Relaxed point defects in Cd4ZnTe5 (R3m)

Each is one defect in a periodic cell, named by the atoms that it adds and removes. Nearby atoms may have rearranged, and its site needn't be the most stable one. Unless it was free, the lattice is the bulk crystal's, which may come from another functional.

Ag in place of one Zn atom (AgCd28Te35Zn6, charge -1), relaxed in r2SCAN+rVV10:
70
Lattice="-9.0854 -7.8682 0 2.2714 -11.8023 0 0 -2.6227 18.6466" pbc="T T T"
Cd -4.549 -15.728 0.009
Cd -4.547 -7.87 0.014
Te -6.811 -17.07 0.977
Te -4.524 -13.099 0.972
Te 0.001 -13.114 0.998
Te -6.814 -9.189 1.01
Te -2.263 -9.172 1.01
Te -4.547 -5.248 1.007
Te -0.011 -5.239 0.973
Cd -6.817 -17.014 3.803
Cd -4.571 -13.124 3.797
Cd 0.001 -13.113 3.826
Cd -6.809 -9.185 3.838
Cd -2.269 -9.17 3.837
Cd 0.031 -5.258 3.799
Cd -4.549 -5.243 3.835
Te -4.551 -18.363 4.8
Te -6.809 -14.426 4.763
Te -2.274 -14.42 4.798
Te -4.531 -10.5 4.808
Te 0.008 -10.492 4.804
Te -2.263 -6.545 4.802
Te 0.001 -2.631 4.803
Zn -4.523 -18.343 7.456
Zn -2.256 -14.483 7.453
Zn -4.564 -10.466 7.467
Zn -0.07 -10.48 7.459
Zn -2.275 -6.579 7.457
Zn 0.037 -2.562 7.459
Ag -6.812 -14.416 7.555
Te -6.831 -19.622 8.179
Te -4.445 -15.8 8.212
Te -2.298 -11.85 8.183
Te -6.808 -11.684 8.212
Te -4.541 -7.865 8.197
Te -0.098 -7.929 8.21
Te -2.217 -3.935 8.176
Cd -6.811 -19.654 10.991
Cd -4.51 -15.761 10.994
Cd -6.81 -11.766 10.992
Cd -2.285 -11.815 10.994
Cd -4.541 -7.866 11.009
Cd -0.034 -7.892 10.99
Cd -2.252 -3.937 10.986
Te -2.234 -17.054 12.038
Te -6.812 -17.035 12.01
Te -4.553 -13.13 12.008
Te 0.007 -13.114 12
Te -6.815 -9.158 12.041
Te -2.288 -9.208 12.042
Te 0.018 -5.261 11.997
Cd -6.816 -17.043 14.813
Cd -2.265 -17.045 14.838
Cd -4.546 -13.112 14.81
Cd 0.007 -13.111 14.806
Cd -6.815 -9.165 14.842
Cd -2.282 -9.19 14.842
Cd -0.002 -5.251 14.799
Te -4.542 -18.349 15.84
Te -6.814 -14.424 15.825
Te -2.263 -14.417 15.821
Te -4.551 -10.5 15.845
Te 0.007 -10.497 15.828
Te -2.265 -6.563 15.83
Te 0 -2.636 15.82
Cd -6.816 -14.424 18.641
Cd -2.258 -14.404 18.634
Cd 0.007 -10.487 18.644
Cd -2.289 -6.551 18.642
Cd 0.002 -2.639 18.633

Ag in place of one Zn atom (AgCd28Te35Zn6, charge +1), loosely relaxed in r2SCAN+rVV10:
70
Lattice="-9.0854 -7.8682 0 2.2714 -11.8023 0 0 -2.6227 18.6466" pbc="T T T"
Cd -9.057 -7.886 0.023
Cd -2.33 -3.947 0.025
Te -6.814 -17.063 0.935
Te -4.49 -13.1 0.896
Te -0.013 -5.221 0.924
Te 0.003 -13.116 0.967
Te -6.798 -9.21 1.025
Te -2.255 -9.159 1.012
Te -4.584 -5.27 0.992
Cd -6.747 -17.041 3.719
Cd -4.494 -13.183 3.677
Cd -0.031 -5.23 3.712
Cd 0.023 -13.097 3.759
Cd -6.841 -9.182 3.83
Cd -2.326 -9.172 3.811
Cd -4.508 -5.257 3.784
Te -6.812 -14.409 4.528
Te -2.246 -14.425 4.76
Te -4.567 -10.569 4.795
Te 0.037 -10.451 4.772
Te -6.785 -6.565 4.774
Te -2.247 -6.554 4.829
Te -0.014 -2.649 4.82
Ag -6.485 -14.784 7.154
Zn 0.211 -11.242 7.197
Zn -3.781 -10.115 7.182
Zn -4.402 -18.397 7.371
Zn -2.397 -14.447 7.365
Zn -2.332 -6.257 7.441
Zn -0.185 -2.744 7.444
Te -6.609 -19.84 8.227
Te -2.133 -11.847 8.23
Te -4.391 -7.817 8.231
Te -4.362 -15.92 8.294
Te -2.462 -3.77 8.271
Te -7.501 -12.401 8.377
Te 0.076 -6.992 8.406
Cd -6.857 -19.651 11.056
Cd -4.542 -15.734 11.08
Cd -2.265 -11.775 11.088
Cd -4.538 -7.869 11.072
Cd -2.343 -3.924 11.088
Cd -6.997 -11.863 11.151
Cd -0.022 -7.674 11.194
Te -6.86 -17.018 11.984
Te -4.585 -13.076 11.954
Te -6.831 -9.194 11.97
Te -2.245 -9.154 12.014
Te -2.303 -17.071 12.08
Te -0.013 -13.101 12.053
Te -0.144 -5.153 12.316
Cd -6.832 -17.044 14.808
Cd -4.552 -13.088 14.779
Cd -6.802 -9.181 14.802
Cd -2.278 -9.184 14.845
Cd -2.286 -17.032 14.887
Cd 0.007 -13.099 14.87
Cd -0.033 -5.231 15.112
Te -4.564 -18.369 15.795
Te -6.78 -14.435 15.82
Te -2.282 -14.394 15.797
Te -4.547 -10.496 15.825
Te -0.001 -10.477 15.828
Te -2.329 -6.589 15.88
Te 0.016 -2.568 15.875
Cd -4.557 -18.358 18.604
Cd -6.795 -14.43 18.626
Cd -2.234 -14.375 18.601
Cd -4.549 -10.507 18.643
Cd 0.003 -10.472 18.636

Ag in place of one Zn atom (AgCd28Te35Zn6, atomic moments summing to 0.7 μB), relaxed in r2SCAN+rVV10:
70
Lattice="-9.0854 -7.8682 0 2.2714 -11.8023 0 0 -2.6227 18.6466" pbc="T T T"
Cd -4.545 -15.727 0.003
Cd -4.547 -7.87 0.006
Te -6.813 -17.067 0.97
Te -4.531 -13.101 0.981
Te 0 -13.115 0.997
Te -6.817 -9.187 1.006
Te -2.27 -9.175 1.01
Te -4.548 -5.248 1.004
Te -0.011 -5.242 0.978
Cd -6.814 -17.02 3.781
Cd -4.561 -13.132 3.795
Cd 0.005 -13.116 3.812
Cd -6.813 -9.184 3.823
Cd -2.272 -9.178 3.826
Cd 0.022 -5.266 3.794
Cd -4.55 -5.244 3.819
Te -4.554 -18.358 4.8
Te -6.817 -14.431 4.781
Te -2.273 -14.42 4.803
Te -4.544 -10.504 4.81
Te 0.007 -10.49 4.802
Te -2.273 -6.55 4.803
Te 0 -2.633 4.805
Zn -4.521 -18.345 7.446
Zn -0.051 -10.483 7.449
Zn -2.238 -14.476 7.451
Zn -4.565 -10.484 7.459
Zn -2.282 -6.577 7.452
Zn 0.032 -2.567 7.455
Ag -6.814 -14.423 7.558
Te -6.826 -19.622 8.184
Te -4.442 -15.787 8.207
Te -2.292 -11.837 8.184
Te -6.82 -11.695 8.231
Te -4.55 -7.874 8.196
Te -0.101 -7.917 8.212
Te -2.219 -3.938 8.181
Cd -6.809 -19.652 10.997
Cd -4.507 -15.754 10.997
Cd -6.808 -11.76 11.014
Cd -2.278 -11.817 10.999
Cd -4.54 -7.864 11.012
Cd -0.025 -7.882 11.002
Cd -2.253 -3.934 10.993
Te -2.237 -17.051 12.038
Te -6.808 -17.032 12.009
Te -4.551 -13.125 12.012
Te 0.01 -13.113 12.005
Te -6.815 -9.151 12.046
Te -2.285 -9.204 12.034
Te 0.016 -5.254 12.004
Cd -6.815 -17.043 14.815
Cd -2.263 -17.044 14.842
Cd -4.544 -13.113 14.816
Cd 0.008 -13.11 14.812
Cd -6.814 -9.164 14.849
Cd -2.278 -9.187 14.839
Cd -0.001 -5.25 14.807
Te -4.542 -18.347 15.839
Te -6.814 -14.425 15.826
Te -2.263 -14.416 15.825
Te -4.548 -10.499 15.841
Te 0.005 -10.495 15.827
Te -2.265 -6.563 15.831
Te 0 -2.634 15.821
Cd -6.817 -14.426 18.637
Cd -2.258 -14.409 18.633
Cd 0.002 -10.489 18.639
Cd -2.286 -6.554 18.639
Cd 0.002 -2.638 18.627
